Relaxed crystal structures

Mn3NiSi (Cm), relaxed in r2SCAN:
{"group": "Cm", "cell": {"a": 9.647, "b": 3.059, "c": 6.167, "beta": 136.47}, "sites": [["Si", "2a", 0, 0, 0], ["Ni", "2a", 0.4274, 0, 0.1934], ["Mn", "2a", 0.6112, 0, 0.7979], ["Mn", "2a", 0.211, 0, 0.5965], ["Mn", "2a", 0.814, 0, 0.3774]]}

Mn4Si (Cmcm), relaxed in r2SCAN:
{"group": "Cmcm", "cell": {"a": 3.684, "b": 17.907, "c": 3.701}, "sites": [["Si", "4c", 0, 0.6509, 0.25], ["Mn", "4c", 0, 0.0525, 0.25], ["Mn", "4c", 0, 0.2499, 0.25], ["Mn", "4c", 0, 0.4495, 0.25], ["Mn", "4c", 0, 0.849, 0.25]]}
